Sr3Ag2Zn2Sb4 (P-3m1)

Sr3Ag2Zn2Sb4 was modelled from Sr3Ag2Zn2P4 (P-3m1; itself a constructed crystal) by replacing P by Sb.

Method
r2SCAN: meta-GGA DFT (VASP), gave the structure
PBEsol: plane-wave DFT (VASP), relaxed for itself
PET-OMAD-S: machine-learned potential, relaxed for itself
optPBE-vdW: plane-wave DFT (VASP), relaxed for itself

Computing times, on virtual CPUs of a shared Intel Xeon server
Method | k-points | One run
r2SCAN (VASP) | 8×8×2 | not given
r2SCAN (GPAW) | 8×8×2 | 26 min on 8 CPUs
PBEsol (VASP) | 8×8×2 | not given
optPBE-vdW (VASP) | 8×8×2 | not given
HSE06 (VASP) | 8×8×2 | not given
M06-SX (VASP) | 5×5×1 | not given
PET-OMAD-S | n/a | under 1 s on 1 CPU
One run is the wall time to compute the 11-atom cell from scratch, at fixed geometry with those k-points, plus any analysis of its bands, orbitals and charges, which differs between methods. HSE06 (VASP) takes its exact exchange from every second k-point along each axis.

optPBE-vdW is a nonlocal van der Waals functional whose exchange was fitted to molecular dimers. The density of states is a broadened average over interpolated bands, and can be 20% or more from the value at the Fermi level itself.

Structure
The crystal is trigonal (P-3m1). Its primitive cell in fractional coordinates:
a, b, c = 4.689, 4.689, 16.315 Å; α, β, γ = 90°, 90°, 120°
Sb 0.3333 0.6667 0.3949
Sb 0.6667 0.3333 0.6051
Sb 0.3333 0.6667 0.8658
Sb 0.6667 0.3333 0.1342
Zn 0.3333 0.6667 0.5643
Zn 0.6667 0.3333 0.4357
Sr 0 0 0
Sr 0 0 0.2706
Sr 0 0 0.7294
Ag 0.3333 0.6667 0.1379
Ag 0.6667 0.3333 0.8621

Stability
At 0 K, PET-OMAD-S finds no imaginary vibration in a supercell of 44 atoms.

Properties
Property | r2SCAN | PBEsol | PET-OMAD-S | optPBE-vdW
Formation energy (eV/atom) | −0.742 | −0.617 | −0.619 | −0.648
Volume per atom (Å³) | 28.24 | 27.21 | 27.10 | 28.97
Bulk modulus (GPa) | n/a | n/a | 46 | n/a
Density of states within 0.4 eV of E_F (states/eV per atom) | 0.07 | 0.11 | n/a | 0.10

It has no band gap in r2SCAN. It has none in HSE06 either.